Relaxed surfaces of ScCuO2 (P63/mmc)

Miller indices refer to the conventional cell with roughly a = 3.2 Å, c = 11.4 Å. A slab's termination, or an adsorbate's site, needn't be the most stable one. Unless it was free, the lattice is the bulk crystal's, which may come from another functional.

A (10-10) slab (8 Cu, 16 O and 8 Sc atoms), relaxed in r2SCAN:
32
Lattice="3.216 0 0 0 11.3509 0 0 0 25.1123" pbc="T T F"
O 0 6.698 7.537
O 0 10.328 7.537
Cu 0 8.513 7.591
Sc 1.608 5.896 8.422
Sc 1.608 11.13 8.422
O 0 1.019 9.267
O 0 4.656 9.267
Cu 0 2.838 9.387
O 1.608 6.687 10.292
Cu 1.608 8.513 10.277
O 1.608 10.339 10.292
Sc 0 0.097 11.159
Sc 0 5.579 11.159
O 1.608 1.023 12.127
Cu 1.608 2.838 12.126
O 1.608 4.653 12.127
O 0 6.698 12.985
Cu 0 8.513 12.986
O 0 10.328 12.985
Sc 1.608 5.772 13.953
Sc 1.608 11.254 13.953
O 0 1.012 14.82
Cu 0 2.838 14.835
O 0 4.664 14.82
Cu 1.608 8.513 15.725
O 1.608 6.695 15.845
O 1.608 10.331 15.845
Sc 0 0.221 16.691
Sc 0 5.455 16.691
Cu 1.608 2.838 17.521
O 1.608 1.023 17.575
O 1.608 4.652 17.575

A (21-30) slab (20 Cu, 40 O and 20 Sc atoms), relaxed in r2SCAN:
80
Lattice="8.5088 0 0 0 11.3509 0 0 0 25.076" pbc="T T F"
O 0.695 6.694 7.495
O 0.695 10.332 7.495
Cu 0.659 8.513 7.57
Sc 2.365 5.691 8.004
Sc 2.365 11.335 8.004
O 4.037 1.041 8.159
O 4.037 4.635 8.159
Cu 4.005 2.838 8.253
O 6.113 6.723 8.611
O 6.113 10.303 8.611
Cu 6.169 8.513 8.695
Sc 7.913 5.977 8.915
Sc 7.913 11.049 8.915
O 1.152 1.015 9.216
O 1.152 4.661 9.216
Cu 1.23 2.838 9.326
O 3.023 6.691 9.588
Cu 2.981 8.513 9.648
O 3.023 10.335 9.588
Sc 4.914 0.087 9.769
Sc 4.914 5.588 9.769
O 6.762 1.02 10.192
O 6.762 4.655 10.192
Cu 6.788 2.838 10.262
O 0.042 6.703 10.686
Cu 0.042 8.513 10.673
O 0.042 10.324 10.686
Sc 1.847 0.077 11.013
Sc 1.847 5.598 11.013
O 3.67 1.021 11.318
Cu 3.646 2.838 11.295
O 3.67 4.654 11.318
O 5.482 6.68 11.629
Cu 5.481 8.513 11.595
O 5.482 10.347 11.629
Sc 7.253 0.047 12.032
Sc 7.253 5.629 12.032
O 0.604 1.022 12.388
Cu 0.606 2.838 12.387
O 0.604 4.653 12.388
O 2.435 6.698 12.688
Cu 2.433 8.513 12.689
O 2.435 10.329 12.688
Sc 4.295 5.722 13.044
Sc 4.295 11.304 13.044
O 6.065 1.004 13.447
O 6.065 4.671 13.447
Cu 6.067 2.838 13.481
O 7.877 6.697 13.758
Cu 7.901 8.513 13.781
O 7.877 10.33 13.758
Sc 1.192 5.752 14.063
Sc 1.192 11.274 14.063
O 2.996 1.027 14.39
Cu 2.996 2.838 14.403
O 2.996 4.648 14.39
Cu 4.76 8.513 14.814
O 4.786 6.696 14.884
O 4.786 10.331 14.884
Sc 6.634 5.763 15.307
Sc 6.634 11.264 15.307
Cu 0.058 2.838 15.428
O 0.016 1.016 15.488
O 0.016 4.66 15.488
Cu 1.809 8.513 15.75
O 1.887 6.69 15.86
O 1.887 10.336 15.86
Sc 3.635 0.301 16.161
Sc 3.635 5.374 16.161
Cu 5.379 2.838 16.381
O 5.435 1.047 16.465
O 5.435 4.628 16.465
Cu 7.543 8.513 16.823
O 7.511 6.716 16.917
O 7.511 10.31 16.917
Sc 0.674 0.016 17.072
Sc 0.674 5.66 17.072
Cu 2.38 2.838 17.506
O 2.343 1.019 17.581
O 2.343 4.657 17.581
